Relaxed point defects in CdZnSn2O6 (Pmc21)

Each is one defect in a periodic cell, named by the atoms that it adds and removes. Nearby atoms may have rearranged, and its site needn't be the most stable one. Unless it was free, the lattice is the bulk crystal's, which may come from another functional.

Cd in place of one O atom (Cd9O47Sn16Zn8, charge +3, atomic moments summing to 0.7 μB), loosely relaxed in r2SCAN:
80
Lattice="0 10.7886 0 0 0 -10.9167 -7.8657 5.3943 -5.4584" pbc="T T T"
O -6.426 13.126 -14.758
O -6.402 7.863 -14.726
Sn -5.948 9.656 -13.75
Sn -6.063 14.748 -13.641
Cd -3.805 7.774 -13.518
Cd -7.86 6.827 -13.44
O -3.955 3.495 -13.211
O -5.451 5.787 -12.783
O -5.35 11.32 -12.769
O -5.484 8.495 -12.09
O -2.126 8.558 -11.97
O -6.464 13.727 -12.008
O -1.52 3.009 -11.916
O -7.796 6.239 -11.252
Zn -3.877 3.934 -11.032
Sn -5.787 6.677 -10.914
Sn -2.025 6.686 -10.868
Zn -3.93 9.303 -10.853
Sn -5.864 12.121 -10.908
Sn -2.017 12.112 -10.883
Cd -0.018 4.008 -10.667
Cd -7.712 9.323 -10.668
Cd -0.139 9.296 -10.685
Cd -7.826 14.823 -10.688
O -3.952 12.813 -10.43
O -3.912 7.293 -10.236
O -5.358 4.888 -10.049
O -2.453 4.905 -9.984
O -5.418 10.367 -9.988
O -2.586 10.422 -9.885
O -6.4 7.899 -9.403
O -1.462 7.879 -9.321
O -6.432 13.247 -9.31
O -1.556 2.374 -9.203
O -0.068 10.068 -8.468
O -7.784 15.561 -8.487
O -0.028 4.713 -8.439
O -7.832 10.069 -8.437
Zn -3.861 12.225 -8.348
Sn -5.826 4.08 -8.208
Sn -2.008 4.083 -8.166
Zn -3.919 6.854 -8.215
Sn -5.838 9.512 -8.17
Sn -2.031 9.498 -8.145
Cd -7.848 12.236 -7.99
Cd -7.746 6.919 -7.903
Cd -0.095 6.873 -7.88
O -3.928 3.394 -7.657
O -3.944 8.814 -7.664
O -5.38 5.871 -7.277
O -5.371 11.32 -7.328
O -2.481 5.867 -7.241
O -2.511 11.26 -7.212
O -6.431 8.386 -6.581
O -6.479 13.847 -6.567
O -1.404 3.085 -6.497
O -1.508 8.431 -6.494
Zn -3.931 3.927 -5.655
O -0.018 6.096 -5.668
Zn -3.872 9.394 -5.596
Sn -1.973 1.389 -5.475
Sn -5.899 6.743 -5.46
Sn -5.869 12.166 -5.528
Sn -1.983 6.745 -5.428
O -3.947 7.424 -5.016
O -3.931 12.833 -4.978
O -5.372 10.372 -4.652
O -2.462 10.405 -4.559
O -5.369 4.933 -4.535
O -2.542 4.955 -4.474
O -1.483 2.341 -3.763
O -1.601 7.83 -3.698
Zn -3.982 5.445 -3.205
Zn -3.934 12.326 -2.89
Sn -1.83 9.712 -2.762
Sn -1.842 3.993 -2.683
O -2.517 5.798 -1.786
O -2.563 11.316 -1.791
O -0.05 6.206 -0.337
O -0.025 0.691 -0.244

Cd in place of one Sn atom (Cd9O48Sn15Zn8, charge -2), loosely relaxed in r2SCAN:
80
Lattice="0 10.7886 0 0 0 -10.9167 -7.8657 5.3943 -5.4584" pbc="T T T"
Cd -7.827 9.255 -16.068
Cd -7.811 14.77 -16.14
O -6.433 7.91 -14.672
O -6.362 13.112 -14.722
Sn -5.852 4.046 -13.664
Sn -5.875 9.498 -13.625
Cd -7.86 6.832 -13.438
O -3.929 3.377 -13.148
O -3.919 8.805 -13.148
O -5.412 5.871 -12.782
O -5.379 11.252 -12.721
O -6.4 13.765 -12.034
O -1.585 3.077 -11.93
O -6.294 8.452 -11.937
O -7.857 6.132 -11.219
O -7.856 11.505 -11.162
Zn -3.871 3.941 -11.065
Zn -3.969 9.326 -11.054
Sn -5.859 6.708 -10.935
Sn -1.998 6.713 -10.936
Sn -5.873 12.116 -10.928
Sn -2.057 12.099 -10.942
Cd -7.858 14.738 -10.661
O -3.955 12.799 -10.452
O -3.933 7.386 -10.448
O -5.405 4.87 -10.14
O -2.546 4.985 -9.955
O -2.596 10.348 -9.965
O -5.365 10.364 -10
O -6.383 7.829 -9.321
O -1.527 7.78 -9.279
O -6.342 13.176 -9.278
O -1.591 2.38 -9.239
O -0.002 10.036 -8.474
O -7.865 15.48 -8.46
O -0.035 4.713 -8.413
Zn -3.9 6.854 -8.3
Zn -3.864 12.242 -8.319
Sn -5.845 4.073 -8.244
Sn -2.004 4.088 -8.172
Sn -5.859 9.505 -8.21
Sn -2.005 9.467 -8.197
Cd -0.028 6.881 -7.907
Cd -7.834 12.262 -7.898
Cd -7.736 6.873 -7.841
O -3.923 3.384 -7.694
O -3.919 8.79 -7.7
O -5.371 5.851 -7.511
O -2.466 11.239 -7.264
O -5.323 11.278 -7.292
O -2.509 5.839 -7.216
O -1.46 8.375 -6.57
O -6.374 8.524 -6.588
O -6.382 13.767 -6.582
O -1.504 2.999 -6.519
Zn -3.883 3.929 -5.575
Cd -5.816 6.655 -5.471
Zn -4.013 9.276 -5.547
Sn -5.858 12.104 -5.479
Sn -1.973 6.73 -5.417
Sn -1.978 12.091 -5.44
Cd -0.002 3.922 -5.179
O -3.908 12.77 -4.976
O -3.786 7.443 -4.841
O -2.484 10.309 -4.568
O -5.292 4.757 -4.521
O -2.437 4.915 -4.543
O -5.322 10.383 -4.511
O -1.476 2.35 -3.757
O -1.368 7.832 -3.811
O -0.017 4.707 -3.01
Zn -4.008 6.866 -2.884
Zn -3.968 12.231 -2.886
Sn -1.992 4.072 -2.724
Sn -1.991 9.482 -2.738
O -2.548 5.855 -1.821
O -2.586 11.235 -1.834
O -1.498 8.414 -1.068
O -0.176 0.702 -0.289
O -0.005 6.087 -0.26

Cd in place of one Sn atom (Cd9O48Sn15Zn8, charge -1, atomic moments summing to 0.9 μB), loosely relaxed in r2SCAN:
80
Lattice="0 10.7886 0 0 0 -10.9167 -7.8657 5.3943 -5.4584" pbc="T T T"
Cd -7.731 14.833 -16.188
Cd -7.837 9.301 -16.09
O -6.458 7.916 -14.809
O -6.44 13.177 -14.819
Sn -5.847 4.048 -13.708
Sn -5.837 9.489 -13.682
Cd -7.803 6.82 -13.447
Cd -7.858 12.262 -13.377
O -3.95 3.379 -13.197
O -3.926 8.798 -13.153
O -5.422 5.884 -12.864
O -5.399 11.281 -12.816
O -2.555 5.833 -12.653
O -2.608 11.194 -12.651
O -6.414 8.362 -12.092
O -6.44 13.742 -12.107
O -1.735 3.176 -11.794
O -1.557 8.495 -11.85
O -7.861 6.124 -11.209
O -7.858 11.512 -11.165
Zn -3.761 3.942 -11.05
Zn -3.861 9.345 -11.059
Sn -5.84 6.706 -10.982
Sn -5.848 12.12 -10.975
Sn -1.985 6.73 -10.898
Sn -2.046 12.104 -10.891
Cd -7.815 9.334 -10.658
Cd -7.822 14.732 -10.654
O -3.948 7.409 -10.504
O -3.958 12.793 -10.441
O -5.381 4.865 -10.186
O -5.389 10.316 -10.104
O -2.616 10.391 -9.865
O -2.581 5.059 -9.832
O -6.417 7.849 -9.402
O -6.385 13.21 -9.363
O -1.617 2.334 -9.14
O -1.691 7.672 -9.114
O -0.018 10.028 -8.493
O -0.021 4.685 -8.432
O -7.847 15.451 -8.442
Sn -5.81 4.06 -8.281
Zn -3.739 6.821 -8.346
Sn -5.815 9.476 -8.265
Zn -3.807 12.226 -8.312
Sn -1.989 4.079 -8.124
Sn -1.998 9.467 -8.149
Cd -7.734 6.826 -7.911
Cd -7.772 12.226 -7.921
O -3.926 3.373 -7.708
O -3.945 8.771 -7.667
O -5.359 5.9 -7.59
O -5.356 11.274 -7.365
O -2.507 11.199 -7.166
O -2.541 5.768 -7.088
O -6.516 8.444 -6.687
O -6.396 13.735 -6.656
O -1.525 8.428 -6.467
O -1.588 3.063 -6.399
Zn -3.796 3.939 -5.576
Cd -5.75 6.702 -5.571
Zn -3.848 9.313 -5.534
Sn -5.835 12.109 -5.513
Sn -1.958 6.731 -5.369
Sn -1.963 12.099 -5.401
O -3.918 12.774 -4.972
O -3.787 7.46 -4.827
O -5.357 4.766 -4.645
O -5.342 10.335 -4.612
O -2.481 10.355 -4.462
O -2.486 4.967 -4.433
O -1.547 2.309 -3.657
O -1.417 7.783 -3.701
O -0.005 4.662 -2.989
Zn -3.907 6.852 -2.865
Zn -3.875 12.234 -2.879
Sn -1.99 4.073 -2.684
Sn -1.967 9.476 -2.68
O -0.162 0.764 -0.304
O -0.011 6.105 -0.261

Zn in place of one O atom (Cd8O47Sn16Zn9, charge +2), loosely relaxed in r2SCAN:
80
Lattice="0 10.7886 0 0 0 -10.9167 -7.8657 5.3943 -5.4584" pbc="T T T"
Cd -7.835 9.37 -16.14
Cd -7.846 14.738 -16.142
O -6.47 13.19 -14.826
Zn -5.882 7.191 -14.02
O -7.841 10.103 -13.916
Sn -5.841 4.011 -13.724
Sn -5.823 9.723 -13.65
O -3.934 3.428 -13.159
O -3.971 8.802 -13.237
O -5.388 5.819 -12.798
O -5.3 11.416 -12.8
O -2.517 5.778 -12.606
O -2.554 11.191 -12.621
O -6.445 8.237 -12.306
O -6.403 13.764 -12.074
O -1.571 3.065 -11.925
O -1.682 8.501 -11.866
O -7.839 11.511 -11.199
Zn -3.842 3.969 -11.063
Zn -3.755 9.342 -11.039
Sn -5.856 6.694 -10.938
Sn -2.004 6.717 -10.877
Sn -5.817 12.145 -10.939
Sn -1.982 12.132 -10.897
Cd -7.795 9.332 -10.719
Cd -7.797 14.76 -10.688
O -3.974 7.404 -10.457
O -3.906 12.816 -10.39
O -5.39 4.899 -10.098
O -5.382 10.286 -10.146
O -2.548 4.996 -9.908
O -2.517 10.423 -9.881
O -6.479 7.872 -9.415
O -1.386 2.475 -9.289
O -6.416 13.216 -9.344
O -1.674 7.697 -9.135
O -0.011 10.022 -8.459
Zn -3.795 6.851 -8.342
Sn -5.853 9.469 -8.255
Zn -3.925 12.236 -8.314
Sn -5.837 4.071 -8.244
Sn -1.99 4.093 -8.168
Sn -2.023 9.454 -8.154
Cd -7.836 6.857 -7.963
Cd -0.003 6.911 -7.916
Cd -7.81 12.224 -7.948
Cd -0.351 1.327 -7.831
O -3.929 3.383 -7.72
O -3.956 8.796 -7.703
O -5.377 5.898 -7.421
O -5.376 11.253 -7.35
O -2.534 5.788 -7.18
O -2.489 11.267 -7.235
O -6.448 13.758 -6.652
O -6.412 8.37 -6.601
O -1.534 8.457 -6.45
O -1.59 3.062 -6.431
O -0.039 0.763 -5.667
Zn -3.808 3.947 -5.593
Sn -5.845 6.657 -5.581
Zn -3.927 9.307 -5.582
Sn -1.945 6.711 -5.472
Sn -5.876 12.131 -5.527
Sn -2.053 12.1 -5.39
O -3.909 7.378 -5.051
O -3.978 12.79 -4.99
O -5.369 4.836 -4.669
O -5.46 10.283 -4.656
O -2.584 10.347 -4.483
O -2.527 5.024 -4.432
O -1.676 2.288 -3.663
O -1.618 7.705 -3.678
O -0.001 4.656 -3.024
Zn -3.393 6.916 -2.974
O -0.011 10.058 -3.021
Zn -3.736 12.325 -2.853
Sn -1.973 4.081 -2.703
Sn -1.976 9.517 -2.707
O -0.019 0.72 -0.317
O -0.031 6.153 -0.287

Zn in place of one O atom (Cd8O47Sn16Zn9, charge +4), loosely relaxed in r2SCAN:
80
Lattice="0 10.7886 0 0 0 -10.9167 -7.8657 5.3943 -5.4584" pbc="T T T"
Cd -7.836 14.74 -16.181
Cd -7.821 9.353 -16.105
O -6.475 13.182 -14.726
O -7.852 15.455 -13.967
Sn -5.872 4.038 -13.673
Zn -3.952 6.755 -13.623
Cd -7.855 6.815 -13.361
O -4.048 8.784 -13.368
Sn -5.976 9.752 -13.329
O -3.961 3.442 -13.108
O -5.561 5.918 -12.868
O -5.205 11.42 -12.663
O -6.521 8.297 -12.125
O -6.473 13.79 -12.006
O -1.579 8.391 -11.936
O -7.861 11.552 -11.165
Zn -3.906 3.927 -11.02
Sn -1.957 1.358 -10.896
Sn -5.925 6.66 -10.921
Sn -2.016 6.669 -10.92
Sn -5.847 12.17 -10.897
Zn -3.903 9.318 -10.699
O -4.007 7.365 -10.555
O -3.866 12.794 -10.396
O -5.452 4.842 -10.124
O -5.446 10.323 -10.031
O -2.399 10.356 -10.029
O -2.582 4.965 -9.925
O -6.548 7.806 -9.35
O -1.285 2.45 -9.289
O -1.664 7.657 -9.197
O -6.187 13.009 -9.125
O -0.047 4.701 -8.378
Zn -3.733 6.825 -8.404
Sn -5.852 4.037 -8.251
Sn -1.905 9.452 -8.291
Zn -4.106 12.286 -8.344
Sn -2.021 4.06 -8.168
Sn -5.95 9.391 -8.214
O -3.956 8.803 -8.038
Cd -0.068 6.903 -7.877
O -3.938 3.384 -7.697
O -5.35 5.879 -7.542
O -2.514 11.26 -7.326
O -2.553 5.796 -7.171
O -5.272 11.067 -7.108
O -6.416 13.735 -6.606
O -1.577 3.036 -6.478
O -1.728 8.476 -6.505
O -6.174 8.39 -6.387
Zn -3.734 9.999 -6.426
O -0.079 0.714 -5.704
O -7.786 6.158 -5.725
Sn -5.78 6.508 -5.71
Zn -3.825 3.883 -5.581
Sn -2.016 12.146 -5.454
Sn -2.015 6.692 -5.43
Sn -5.944 12.123 -5.42
Cd -0.063 3.971 -5.168
Cd -0.086 9.333 -5.23
O -3.997 12.723 -4.985
O -4.052 7.184 -4.819
O -5.385 4.819 -4.659
O -2.668 10.336 -4.55
O -2.454 4.915 -4.504
Zn -4.201 9.013 -4.421
O -5.633 10.283 -4.36
O -1.551 7.815 -3.808
O -1.7 2.318 -3.715
O -0.005 9.998 -3.025
O -0.014 4.664 -2.935
Zn -3.732 12.322 -2.861
Sn -2.01 4.082 -2.691
Sn -1.975 9.468 -2.657
Cd -0.087 1.391 -2.516
Cd -0.043 6.862 -2.468
O -2.533 5.825 -1.776
O -2.424 11.227 -1.785
O -1.463 3.015 -1.065
O -0.035 6.106 -0.276

Zn in place of one O atom (Cd8O47Sn16Zn9, charge +3, atomic moments summing to 0.7 μB), loosely relaxed in r2SCAN:
80
Lattice="0 10.7886 0 0 0 -10.9167 -7.8657 5.3943 -5.4584" pbc="T T T"
Cd -7.83 14.741 -16.178
Cd -7.805 9.336 -16.087
O -6.485 13.185 -14.732
O -7.85 15.459 -13.968
Sn -5.869 4.036 -13.674
Zn -3.963 6.761 -13.635
Cd -7.814 6.833 -13.389
O -4.022 8.788 -13.354
Sn -5.982 9.717 -13.356
O -3.961 3.433 -13.105
O -5.55 5.906 -12.855
O -5.221 11.404 -12.677
O -6.516 8.293 -12.098
O -6.476 13.788 -12.009
O -1.571 8.39 -11.927
O -7.863 11.552 -11.165
Zn -3.91 3.928 -11.025
Sn -1.962 1.359 -10.898
Sn -5.925 6.655 -10.917
Sn -2.018 6.664 -10.92
Sn -5.848 12.164 -10.905
Zn -3.902 9.306 -10.719
O -4.004 7.357 -10.55
O -3.873 12.793 -10.402
O -5.45 4.841 -10.112
O -5.445 10.319 -10.041
O -2.413 10.356 -10.032
O -2.591 4.962 -9.931
O -1.303 2.447 -9.286
O -6.546 7.797 -9.346
O -1.662 7.655 -9.197
O -6.182 13.016 -9.132
O -7.861 15.402 -8.479
O -0.06 4.707 -8.376
Zn -3.744 6.827 -8.392
Sn -1.904 9.454 -8.297
Zn -4.109 12.287 -8.347
Sn -5.851 4.046 -8.238
Sn -2.026 4.061 -8.172
Sn -5.952 9.394 -8.224
O -3.954 8.804 -8.051
Cd -0.069 6.898 -7.877
O -3.941 3.384 -7.693
O -5.356 5.884 -7.495
O -2.519 11.258 -7.327
O -2.552 5.796 -7.172
O -5.271 11.075 -7.123
O -6.423 13.726 -6.61
O -1.58 3.035 -6.479
O -1.731 8.483 -6.508
O -6.188 8.401 -6.414
Zn -3.741 9.99 -6.429
O -0.08 0.707 -5.718
O -7.812 6.147 -5.735
Sn -5.803 6.543 -5.652
Zn -3.826 3.888 -5.579
Sn -2.016 12.141 -5.456
Sn -2.013 6.697 -5.426
Sn -5.94 12.12 -5.422
Cd -0.062 3.97 -5.173
Cd -0.087 9.33 -5.225
O -3.994 12.731 -4.983
O -4.023 7.192 -4.82
O -5.379 4.813 -4.653
O -2.455 4.914 -4.503
O -2.657 10.339 -4.537
Zn -4.191 9.024 -4.408
O -5.624 10.3 -4.378
O -1.523 7.823 -3.809
O -1.694 2.316 -3.714
O -0.019 4.669 -2.95
Zn -3.736 12.313 -2.864
Sn -2.011 4.08 -2.693
Sn -1.962 9.469 -2.648
Cd -0.08 1.401 -2.503
Cd -0.035 6.861 -2.468
O -2.541 5.828 -1.783
O -2.431 11.232 -1.785
O -1.468 3.026 -1.058
O -0.039 6.096 -0.279

Zn in place of one Sn atom (Cd8O48Sn15Zn9, charge -2), relaxed in r2SCAN:
80
Lattice="0 10.7886 0 0 0 -10.9167 -7.8657 5.3943 -5.4584" pbc="T T T"
Cd -7.794 9.233 -16.091
Cd -7.813 14.812 -16.149
O -6.341 7.832 -14.713
O -6.343 13.139 -14.719
Sn -5.857 4.074 -13.678
Sn -5.868 9.467 -13.644
Cd -7.836 6.842 -13.45
O -3.931 3.385 -13.166
O -3.922 8.789 -13.159
O -5.384 5.85 -12.736
O -5.382 11.237 -12.722
O -1.553 3.06 -11.958
O -6.318 8.432 -11.953
O -6.364 13.786 -12.021
O -7.858 6.124 -11.213
O -7.864 11.509 -11.17
Zn -3.903 3.943 -11.054
Zn -3.957 9.326 -11.045
Sn -5.858 6.711 -10.926
Sn -2.001 6.714 -10.939
Sn -5.873 12.112 -10.922
Sn -2.024 12.102 -10.94
Cd -7.859 14.731 -10.66
O -3.93 7.39 -10.436
O -3.945 12.793 -10.45
O -5.382 4.911 -10.059
O -2.53 4.966 -9.985
O -2.564 10.345 -9.988
O -5.37 10.351 -9.994
O -6.358 7.802 -9.287
O -1.484 7.793 -9.301
O -6.351 13.193 -9.274
O -1.564 2.386 -9.25
O -0.006 10.045 -8.458
O -0.014 4.684 -8.443
Zn -3.881 12.245 -8.312
Sn -5.856 4.095 -8.201
Sn -2.002 4.084 -8.185
Zn -3.984 6.844 -8.23
Sn -5.856 9.487 -8.186
Sn -2 9.462 -8.206
Cd -0.014 6.865 -7.921
Cd -7.852 12.263 -7.912
Cd -7.734 6.87 -7.816
O -3.927 3.391 -7.7
O -3.911 8.791 -7.721
O -5.398 5.834 -7.312
O -2.499 5.846 -7.261
O -2.477 11.239 -7.276
O -5.339 11.272 -7.288
O -1.458 8.373 -6.575
O -6.377 13.772 -6.559
O -1.48 2.992 -6.543
O -6.286 8.452 -6.542
Zn -3.981 3.991 -5.562
Zn -4.05 9.237 -5.554
Sn -5.862 12.105 -5.474
Sn -1.99 12.101 -5.454
Zn -5.84 6.699 -5.443
Sn -2.003 6.722 -5.446
Cd -0.003 3.926 -5.181
O -3.918 12.803 -4.986
O -3.869 7.374 -4.932
O -2.461 4.91 -4.559
O -2.514 10.313 -4.574
O -5.367 4.918 -4.525
O -5.332 10.381 -4.514
O -1.463 2.354 -3.771
O -1.418 7.821 -3.83
O -0.004 4.688 -2.998
O -0.006 10.085 -2.998
Zn -4.046 6.843 -2.943
Zn -3.968 12.234 -2.876
Sn -1.997 4.073 -2.737
Sn -2.004 9.479 -2.749
O -2.537 5.863 -1.841
O -2.568 11.237 -1.829
O -1.483 8.413 -1.085
O 0 6.078 -0.27
O -0.093 0.766 -0.241

Zn in place of one Sn atom (Cd8O48Sn15Zn9, charge -1, atomic moments summing to 0.9 μB), loosely relaxed in r2SCAN:
80
Lattice="0 10.7886 0 0 0 -10.9167 -7.8657 5.3943 -5.4584" pbc="T T T"
Cd -7.81 9.25 -16.089
Cd -7.831 14.804 -16.142
O -6.38 7.838 -14.78
O -6.339 13.16 -14.723
Sn -5.865 4.087 -13.668
Sn -5.851 9.477 -13.645
Cd -7.852 6.846 -13.427
O -3.936 3.401 -13.165
O -3.928 8.786 -13.164
O -5.383 5.872 -12.756
O -5.385 11.249 -12.733
O -1.544 3.055 -11.96
O -6.346 8.411 -11.991
O -6.365 13.794 -12.014
O -7.856 6.12 -11.201
Zn -3.901 3.939 -11.042
Zn -3.941 9.324 -11.044
Sn -5.859 6.711 -10.928
Sn -1.997 6.712 -10.931
Sn -5.87 12.116 -10.923
Sn -2.015 12.097 -10.933
O -3.931 7.39 -10.436
O -3.939 12.789 -10.44
O -5.365 4.927 -10.033
O -2.519 4.96 -9.986
O -5.37 10.34 -10.016
O -2.555 10.337 -9.984
O -1.549 2.39 -9.251
O -6.358 7.798 -9.284
O -1.487 7.789 -9.289
O -6.354 13.188 -9.271
O -0.001 4.668 -8.453
O -0.004 10.054 -8.455
O -7.855 10.068 -8.44
Zn -3.965 6.843 -8.26
Zn -3.892 12.247 -8.306
Sn -5.866 4.09 -8.194
Sn -2.008 4.082 -8.184
Sn -5.845 9.483 -8.206
Sn -2 9.465 -8.199
Cd -0.004 6.865 -7.919
Cd -7.858 12.259 -7.913
Cd -7.777 6.858 -7.842
O -3.937 3.4 -7.694
O -3.926 8.785 -7.699
O -2.506 5.847 -7.262
O -5.392 5.857 -7.297
O -2.484 11.242 -7.273
O -5.343 11.254 -7.285
O -1.47 8.376 -6.569
O -6.375 13.777 -6.551
O -1.485 2.996 -6.543
O -6.332 8.404 -6.548
O -0.002 6.113 -5.717
O -7.859 11.468 -5.723
Zn -3.968 3.982 -5.562
Zn -5.818 6.681 -5.472
Zn -3.99 9.263 -5.543
Sn -5.859 12.106 -5.472
Sn -1.99 12.105 -5.453
Sn -2.008 6.722 -5.448
Cd -0.001 3.927 -5.182
Cd -0.001 9.331 -5.196
O -3.922 12.803 -4.98
O -3.89 7.381 -4.931
O -2.471 4.917 -4.552
O -2.505 10.323 -4.561
O -5.371 4.945 -4.543
O -5.344 10.356 -4.536
O -1.469 2.367 -3.779
O -1.436 7.816 -3.824
O -0.001 10.078 -2.996
Zn -3.986 6.839 -2.925
Zn -3.962 12.249 -2.864
Sn -1.996 4.073 -2.732
Sn -1.999 9.481 -2.74
O -2.523 5.86 -1.835
O -2.564 11.237 -1.824
O -1.488 8.405 -1.082
O -0.079 0.758 -0.256

Sn in place of one O atom (Cd8O47Sn17Zn8, charge +2), loosely relaxed in r2SCAN:
80
Lattice="0 10.7886 0 0 0 -10.9167 -7.8657 5.3943 -5.4584" pbc="T T T"
Cd -7.857 9.275 -16.084
O -6.381 7.821 -14.853
O -6.46 13.099 -14.744
Sn -5.941 9.521 -13.729
Sn -5.988 14.73 -13.665
Cd -7.774 6.764 -13.448
O -4.01 3.461 -13.179
Sn -3.213 7.694 -13.084
O -5.613 5.741 -12.83
O -5.241 11.152 -12.695
O -2.433 5.73 -12.476
O -6.253 8.415 -12.102
O -6.507 13.677 -12.052
O -1.706 3.206 -11.797
O -7.858 6.206 -11.223
Zn -3.825 3.969 -11.085
O -7.857 11.473 -11.143
Sn -5.828 6.69 -10.99
O -3.875 7.482 -10.974
Sn -2.021 1.395 -10.879
Sn -5.867 12.127 -10.925
Cd -0.024 9.396 -10.766
Sn -1.837 6.567 -10.69
Cd -7.751 9.301 -10.659
Zn -3.994 9.381 -10.678
Cd -7.86 14.787 -10.663
O -3.954 12.799 -10.376
O -5.369 4.908 -10.124
O -2.42 10.323 -10.047
O -5.402 10.42 -9.938
O -2.654 4.996 -9.779
O -6.248 7.872 -9.396
O -6.426 13.239 -9.316
O -1.46 2.374 -9.192
O -1.874 7.631 -9.005
O -0.072 9.964 -8.552
O -7.803 15.541 -8.472
O -0.024 4.707 -8.446
Sn -5.806 4.085 -8.256
Zn -3.949 12.261 -8.313
Sn -5.9 9.537 -8.173
Sn -2.027 9.519 -8.152
Sn -1.99 4.043 -8.138
Cd -7.771 6.935 -8.047
Zn -3.741 6.896 -7.965
Cd -0.098 6.858 -7.854
Cd -7.802 12.285 -7.866
O -3.975 8.876 -7.757
O -3.935 3.383 -7.693
O -5.365 5.885 -7.391
O -5.365 11.29 -7.274
O -2.506 11.31 -7.303
O -2.496 5.697 -7.046
O -6.512 8.386 -6.666
O -6.368 13.809 -6.568
O -1.567 8.445 -6.464
O -1.579 3.149 -6.405
Zn -3.846 3.96 -5.659
Sn -5.942 6.746 -5.627
Zn -3.805 9.336 -5.584
O -7.766 11.423 -5.62
Sn -1.983 1.404 -5.498
Sn -5.818 12.119 -5.47
Sn -1.947 6.706 -5.383
O -3.974 7.383 -5.335
O -3.929 12.838 -4.934
O -2.386 10.419 -4.653
O -5.462 4.934 -4.625
O -5.239 10.327 -4.548
O -2.731 5.069 -4.324
O -1.449 2.477 -3.822
O -1.558 7.732 -3.716
Zn -4.358 6.088 -3.508
O -0.02 4.715 -2.995
Zn -3.997 12.344 -2.873
Sn -1.977 4.072 -2.677
Sn -1.933 9.912 -2.737
O -2.444 11.646 -1.86
O -1.439 8.136 -1.007
O -0.052 0.777 -0.347

Sn in place of one O atom (Cd8O47Sn17Zn8, charge +4), loosely relaxed in r2SCAN:
80
Lattice="0 10.7886 0 0 0 -10.9167 -7.8657 5.3943 -5.4584" pbc="T T T"
O -6.392 7.836 -14.742
O -6.399 13.178 -14.749
O -7.848 15.467 -13.905
Sn -6.048 9.613 -13.737
Sn -5.915 14.817 -13.642
O -3.941 3.444 -13.195
O -5.336 5.882 -12.755
Sn -3.872 7.776 -12.811
O -5.331 11.231 -12.754
O -5.997 8.458 -12.049
O -1.821 8.451 -12.048
O -6.369 13.767 -12.012
O -7.831 11.479 -11.186
Zn -3.922 3.921 -11.061
Sn -5.937 6.638 -10.852
Sn -5.849 12.118 -10.934
Sn -2.028 12.115 -10.931
Sn -1.905 6.628 -10.816
O -3.918 7.417 -10.773
Cd -0.063 3.941 -10.678
Cd -7.748 9.304 -10.662
Cd -0.102 9.306 -10.659
Cd -7.809 14.748 -10.692
Zn -3.951 9.347 -10.403
O -3.939 12.78 -10.43
O -5.33 4.921 -10.017
O -2.534 4.922 -9.987
O -5.441 10.409 -9.911
O -2.439 10.395 -9.918
O -1.505 2.411 -9.284
O -6.33 7.86 -9.318
O -1.529 7.854 -9.293
O -6.386 13.215 -9.301
O -0.085 4.76 -8.506
O -7.766 15.565 -8.521
Zn -3.928 12.237 -8.323
Sn -5.835 4.064 -8.204
Sn -2.025 4.062 -8.188
Sn -5.916 9.536 -8.121
Sn -1.959 9.533 -8.122
Cd -0.016 1.457 -7.966
Cd -7.85 12.253 -7.961
Cd -7.832 6.933 -7.93
Zn -3.93 6.893 -7.857
Cd -0.035 6.917 -7.912
O -3.939 8.825 -7.86
O -3.934 3.389 -7.666
O -5.358 11.288 -7.261
O -2.514 11.281 -7.25
O -5.419 5.83 -7.243
O -2.453 5.823 -7.222
O -6.422 8.403 -6.557
O -6.457 13.824 -6.556
O -1.409 3.044 -6.542
O -1.481 8.414 -6.535
O -0.004 0.757 -5.775
O -7.851 11.528 -5.766
Zn -3.938 3.919 -5.656
Sn -5.989 6.734 -5.488
Sn -1.895 6.733 -5.466
Zn -3.912 9.329 -5.493
Sn -5.853 12.154 -5.483
Sn -2.008 12.163 -5.48
O -3.944 7.35 -5.201
O -3.931 12.828 -4.967
O -5.349 10.358 -4.57
O -2.488 10.369 -4.565
O -5.357 4.964 -4.536
O -2.557 4.986 -4.502
O -1.476 2.406 -3.826
O -1.512 7.832 -3.799
Zn -3.981 5.983 -3.586
O -0.031 4.685 -2.987
Zn -3.934 12.268 -2.868
Sn -1.793 9.634 -2.815
Sn -1.966 4.046 -2.72
O -2.534 5.893 -1.796
O -2.534 11.238 -1.838
O -1.545 3.005 -1.073
O -0.054 0.693 -0.292
